Relaxed structures from a DFT study of CHC(O)CHC(C)O adsorbed on Rh(211)

They can include metastable forms and reference structures, such as a clean host or a free molecule. Learned potentials proposed many of the starting structures, and made any amorphous part.

A slab (C5H2O2Rh72), relaxed in rev-vdW-DF2 with the first 36 atoms held:
81
Lattice="10.4379 0 0 -2.0876 10.227 0 0 0 25" pbc="T T F"
Rh 9.394 0.852 6
Rh 7.307 2.557 6
Rh 5.219 4.261 6
Rh 3.131 5.966 6
Rh 1.044 7.67 6
Rh -1.044 9.375 6
Rh 3.479 0 6.778
Rh 1.392 1.704 6.778
Rh -0.696 3.409 6.778
Rh 7.654 5.114 6.778
Rh 5.567 6.818 6.778
Rh 3.479 8.523 6.778
Rh 5.915 0.852 7.556
Rh 3.827 2.557 7.556
Rh 1.74 4.261 7.556
Rh -0.348 5.966 7.556
Rh 8.002 7.67 7.556
Rh 5.915 9.375 7.556
Rh 0 0 8.334
Rh 8.35 1.704 8.334
Rh 6.263 3.409 8.334
Rh 4.175 5.114 8.334
Rh 2.088 6.818 8.334
Rh 0 8.523 8.334
Rh 2.436 0.852 9.112
Rh 0.348 2.557 9.112
Rh 8.698 4.261 9.112
Rh 6.611 5.966 9.112
Rh 4.523 7.67 9.112
Rh 2.436 9.375 9.112
Rh 6.959 0 9.89
Rh 4.871 1.704 9.89
Rh 2.783 3.409 9.89
Rh 0.696 5.114 9.89
Rh -1.392 6.818 9.89
Rh 6.959 8.523 9.89
Rh 9.401 0.824 10.627
Rh 7.299 2.545 10.635
Rh 5.191 4.251 10.633
Rh 3.119 5.954 10.65
Rh 1.048 7.67 10.629
Rh -1.055 9.36 10.659
Rh 1.355 1.669 11.439
Rh 9.732 3.386 11.414
Rh 7.635 5.087 11.407
Rh 5.547 6.791 11.408
Rh 3.465 8.504 11.403
Rh 1.374 10.21 11.401
Rh 5.899 0.842 12.18
Rh 3.836 2.55 12.198
Rh 1.731 4.246 12.186
Rh -0.336 5.973 12.161
Rh 8.007 7.662 12.175
Rh 5.914 9.385 12.163
Rh 8.357 1.692 13.006
Rh 4.178 5.114 13.015
Rh 2.079 6.821 13.024
Rh 0.009 8.519 13.02
Rh 6.22 3.404 13.077
Rh 0.017 0.012 13.165
Rh 2.48 0.848 13.716
Rh 6.582 5.979 13.723
Rh 4.498 7.654 13.705
Rh 2.425 9.354 13.709
Rh 0.382 2.572 13.799
Rh 8.674 4.276 13.802
Rh 2.78 3.417 14.424
Rh 0.67 5.109 14.414
Rh 9.016 6.767 14.404
Rh 6.923 8.471 14.415
Rh 4.811 1.659 14.518
C 7.521 2.804 14.451
Rh 4.876 10.159 14.465
C 8.026 9.976 15.196
C 7.118 2.002 15.626
C 9.438 0.965 15.663
O -0.358 2.065 15.746
H -1.481 9.733 15.738
C 7.996 0.919 16.041
O 5.944 2.22 16.164
H 7.739 0.361 16.951

A slab (C5H2O2Rh72), relaxed in rev-vdW-DF2 with the first 36 atoms held:
81
Lattice="10.4379 0 0 -2.0876 10.227 0 0 0 25" pbc="T T F"
Rh 9.394 0.852 6
Rh 7.307 2.557 6
Rh 5.219 4.261 6
Rh 3.131 5.966 6
Rh 1.044 7.67 6
Rh -1.044 9.375 6
Rh 3.479 0 6.778
Rh 1.392 1.704 6.778
Rh -0.696 3.409 6.778
Rh 7.654 5.114 6.778
Rh 5.567 6.818 6.778
Rh 3.479 8.523 6.778
Rh 5.915 0.852 7.556
Rh 3.827 2.557 7.556
Rh 1.74 4.261 7.556
Rh -0.348 5.966 7.556
Rh 8.002 7.67 7.556
Rh 5.915 9.375 7.556
Rh 0 0 8.334
Rh 8.35 1.704 8.334
Rh 6.263 3.409 8.334
Rh 4.175 5.114 8.334
Rh 2.088 6.818 8.334
Rh 0 8.523 8.334
Rh 2.436 0.852 9.112
Rh 0.348 2.557 9.112
Rh 8.698 4.261 9.112
Rh 6.611 5.966 9.112
Rh 4.523 7.67 9.112
Rh 2.436 9.375 9.112
Rh 6.959 0 9.89
Rh 4.871 1.704 9.89
Rh 2.783 3.409 9.89
Rh 0.696 5.114 9.89
Rh -1.392 6.818 9.89
Rh 6.959 8.523 9.89
Rh 9.37 0.839 10.639
Rh 7.298 2.549 10.65
Rh 5.222 4.259 10.639
Rh 1.052 7.654 10.648
Rh -1.058 9.369 10.623
Rh 3.127 5.949 10.654
Rh 1.379 1.679 11.399
Rh 9.725 3.38 11.397
Rh 7.645 5.092 11.4
Rh 5.551 6.802 11.41
Rh 3.455 8.504 11.437
Rh 1.394 10.213 11.4
Rh 5.896 0.821 12.199
Rh 3.848 2.564 12.164
Rh 1.741 4.267 12.196
Rh -0.334 5.948 12.181
Rh 8.005 7.666 12.176
Rh 5.92 9.356 12.216
Rh -0.054 8.516 12.942
Rh 10.401 0.03 12.953
Rh 8.328 1.701 13.037
Rh 6.261 3.404 13.039
Rh 4.201 5.107 13.024
Rh 2.118 6.779 13.107
Rh 0.319 2.542 13.69
Rh 8.693 4.226 13.693
Rh 6.61 5.952 13.705
Rh 4.597 7.682 13.739
Rh 2.382 0.925 13.752
Rh 2.32 9.296 14.039
Rh 4.864 1.689 14.428
Rh 2.781 3.365 14.415
Rh 9.026 6.701 14.441
Rh 4.826 10.206 14.438
Rh 0.687 5.021 14.502
Rh 7.075 8.573 14.503
C 0.394 9.454 14.669
C 2.278 7.515 15.036
C -0.559 8.723 15.519
H 3.226 7.253 15.566
C 1.167 6.853 15.77
O -1.745 9.213 15.78
C -0.162 7.424 16.026
O 1.443 5.696 16.325
H -0.672 7.043 16.92

A slab (C5H2O2Rh72), relaxed in rev-vdW-DF2 with the first 36 atoms held:
81
Lattice="10.4379 0 0 -2.0876 10.227 0 0 0 25" pbc="T T F"
Rh 9.394 0.852 6
Rh 7.307 2.557 6
Rh 5.219 4.261 6
Rh 3.131 5.966 6
Rh 1.044 7.67 6
Rh -1.044 9.375 6
Rh 3.479 0 6.778
Rh 1.392 1.704 6.778
Rh -0.696 3.409 6.778
Rh 7.654 5.114 6.778
Rh 5.567 6.818 6.778
Rh 3.479 8.523 6.778
Rh 5.915 0.852 7.556
Rh 3.827 2.557 7.556
Rh 1.74 4.261 7.556
Rh -0.348 5.966 7.556
Rh 8.002 7.67 7.556
Rh 5.915 9.375 7.556
Rh 0 0 8.334
Rh 8.35 1.704 8.334
Rh 6.263 3.409 8.334
Rh 4.175 5.114 8.334
Rh 2.088 6.818 8.334
Rh 0 8.523 8.334
Rh 2.436 0.852 9.112
Rh 0.348 2.557 9.112
Rh 8.698 4.261 9.112
Rh 6.611 5.966 9.112
Rh 4.523 7.67 9.112
Rh 2.436 9.375 9.112
Rh 6.959 0 9.89
Rh 4.871 1.704 9.89
Rh 2.783 3.409 9.89
Rh 0.696 5.114 9.89
Rh -1.392 6.818 9.89
Rh 6.959 8.523 9.89
Rh 9.37 0.844 10.636
Rh 7.305 2.557 10.64
Rh 5.223 4.258 10.633
Rh 1.057 7.641 10.627
Rh -1.056 9.366 10.631
Rh 3.127 5.944 10.656
Rh 1.375 1.677 11.417
Rh 9.729 3.387 11.401
Rh 7.642 5.095 11.401
Rh 5.548 6.802 11.398
Rh 3.454 8.5 11.418
Rh 1.383 10.209 11.411
Rh 5.916 0.846 12.173
Rh 3.834 2.569 12.168
Rh 1.736 4.281 12.208
Rh -0.345 5.964 12.172
Rh 7.983 7.66 12.169
Rh 5.928 9.376 12.201
Rh 8.349 1.702 13.025
Rh 6.257 3.404 13.031
Rh 4.184 5.114 13.026
Rh -0.017 8.515 12.97
Rh 10.407 0.013 13.097
Rh 2.087 6.816 13.129
Rh 0.323 2.593 13.713
Rh 8.684 4.242 13.694
Rh 6.598 5.943 13.701
Rh 4.572 7.666 13.703
Rh 2.427 0.857 13.826
Rh 2.41 9.352 13.835
Rh 4.841 1.653 14.408
Rh 2.767 3.354 14.412
Rh 9.008 6.748 14.443
Rh 4.835 10.214 14.42
Rh 0.665 5.038 14.511
Rh 6.9 8.492 14.515
C -0.785 9.597 14.456
C 1.99 7.748 14.998
H 2.898 7.486 15.586
C -1.217 8.801 15.609
C 0.854 7.148 15.752
C -0.471 7.66 16.111
O 8.046 9.082 16.136
O 1.159 5.982 16.281
H -0.888 7.19 17.01

A slab (C5H2O2Rh72), relaxed in rev-vdW-DF2 with the first 36 atoms held:
81
Lattice="10.4379 0 0 -2.0876 10.227 0 0 0 25" pbc="T T F"
Rh 9.394 0.852 6
Rh 7.307 2.557 6
Rh 5.219 4.261 6
Rh 3.131 5.966 6
Rh 1.044 7.67 6
Rh -1.044 9.375 6
Rh 3.479 0 6.778
Rh 1.392 1.704 6.778
Rh -0.696 3.409 6.778
Rh 7.654 5.114 6.778
Rh 5.567 6.818 6.778
Rh 3.479 8.523 6.778
Rh 5.915 0.852 7.556
Rh 3.827 2.557 7.556
Rh 1.74 4.261 7.556
Rh -0.348 5.966 7.556
Rh 8.002 7.67 7.556
Rh 5.915 9.375 7.556
Rh 0 0 8.334
Rh 8.35 1.704 8.334
Rh 6.263 3.409 8.334
Rh 4.175 5.114 8.334
Rh 2.088 6.818 8.334
Rh 0 8.523 8.334
Rh 2.436 0.852 9.112
Rh 0.348 2.557 9.112
Rh 8.698 4.261 9.112
Rh 6.611 5.966 9.112
Rh 4.523 7.67 9.112
Rh 2.436 9.375 9.112
Rh 6.959 0 9.89
Rh 4.871 1.704 9.89
Rh 2.783 3.409 9.89
Rh 0.696 5.114 9.89
Rh -1.392 6.818 9.89
Rh 6.959 8.523 9.89
Rh 9.381 0.846 10.643
Rh 7.305 2.556 10.641
Rh 5.211 4.243 10.639
Rh 3.13 5.949 10.634
Rh 1.034 7.657 10.656
Rh -1.06 9.36 10.654
Rh 1.37 1.681 11.407
Rh 9.717 3.391 11.408
Rh 7.63 5.099 11.397
Rh 5.535 6.802 11.426
Rh 3.454 8.502 11.419
Rh 1.377 10.202 11.394
Rh 5.908 0.853 12.168
Rh 3.822 2.546 12.173
Rh 1.719 4.249 12.15
Rh -0.366 5.966 12.182
Rh 8.014 7.666 12.201
Rh 5.902 9.365 12.185
Rh 10.42 0.016 13.014
Rh 8.345 1.709 13.032
Rh 6.258 3.408 13.024
Rh 2.126 6.794 13.017
Rh 4.215 5.122 13.063
Rh -0.018 8.498 13.096
Rh 2.399 0.858 13.689
Rh 0.324 2.546 13.706
Rh 8.667 4.255 13.698
Rh 6.633 5.957 13.707
Rh 4.547 7.725 13.796
Rh 2.403 9.386 13.793
Rh 6.922 0.02 14.415
Rh 4.836 1.703 14.413
Rh 2.77 3.365 14.437
Rh 6.943 8.531 14.417
Rh 0.662 5.105 14.477
C 2.83 5.377 14.52
Rh 8.968 6.773 14.515
C 0.824 8.873 14.962
C 2.737 6.483 15.442
H 0.359 9.74 15.504
O 3.679 7.299 15.716
C 0.462 7.658 15.735
C 1.333 6.51 15.97
O -0.735 7.641 16.258
H 1.133 5.975 16.91

A slab (C5H2O2Rh72), relaxed in rev-vdW-DF2 with the first 36 atoms held:
81
Lattice="10.4379 0 0 -2.0876 10.227 0 0 0 25" pbc="T T F"
Rh 9.394 0.852 6
Rh 7.307 2.557 6
Rh 5.219 4.261 6
Rh 3.131 5.966 6
Rh 1.044 7.67 6
Rh -1.044 9.375 6
Rh 3.479 0 6.778
Rh 1.392 1.704 6.778
Rh -0.696 3.409 6.778
Rh 7.654 5.114 6.778
Rh 5.567 6.818 6.778
Rh 3.479 8.523 6.778
Rh 5.915 0.852 7.556
Rh 3.827 2.557 7.556
Rh 1.74 4.261 7.556
Rh -0.348 5.966 7.556
Rh 8.002 7.67 7.556
Rh 5.915 9.375 7.556
Rh 0 0 8.334
Rh 8.35 1.704 8.334
Rh 6.263 3.409 8.334
Rh 4.175 5.114 8.334
Rh 2.088 6.818 8.334
Rh 0 8.523 8.334
Rh 2.436 0.852 9.112
Rh 0.348 2.557 9.112
Rh 8.698 4.261 9.112
Rh 6.611 5.966 9.112
Rh 4.523 7.67 9.112
Rh 2.436 9.375 9.112
Rh 6.959 0 9.89
Rh 4.871 1.704 9.89
Rh 2.783 3.409 9.89
Rh 0.696 5.114 9.89
Rh -1.392 6.818 9.89
Rh 6.959 8.523 9.89
Rh 7.3 2.537 10.64
Rh 1.037 7.657 10.645
Rh -1.049 9.373 10.643
Rh 9.389 0.836 10.653
Rh 5.201 4.254 10.668
Rh 3.13 5.945 10.655
Rh 1.373 1.689 11.402
Rh 9.723 3.382 11.392
Rh 7.634 5.08 11.374
Rh 5.549 6.799 11.418
Rh 3.461 8.481 11.408
Rh 1.373 10.207 11.392
Rh 5.915 0.848 12.166
Rh 3.815 2.565 12.184
Rh 1.724 4.255 12.173
Rh -0.36 5.966 12.177
Rh 8.004 7.701 12.189
Rh 5.916 9.367 12.196
Rh 8.37 1.696 13.035
Rh 6.278 3.377 12.996
Rh 2.102 6.801 13.037
Rh 0.006 8.503 13.012
Rh 8.344 10.209 13.048
Rh 4.277 5.154 13.307
Rh 2.404 0.805 13.679
Rh 0.325 2.537 13.698
Rh 8.708 4.212 13.675
Rh 6.745 5.935 13.693
Rh 2.389 9.418 13.694
Rh 4.455 7.807 13.834
Rh 6.908 0.095 14.421
Rh 4.797 1.685 14.407
Rh -1.379 6.768 14.417
Rh 2.723 3.339 14.463
Rh 0.627 5.111 14.535
C 2.699 5.4 14.547
Rh 6.92 8.46 14.495
C 5.385 5.547 15.069
C 2.627 6.365 15.643
H 5.522 4.677 15.731
C 5.082 6.859 15.711
C 3.721 7.299 15.892
O 1.504 6.364 16.247
O 6.09 7.576 16.193
H 3.531 8.136 16.568
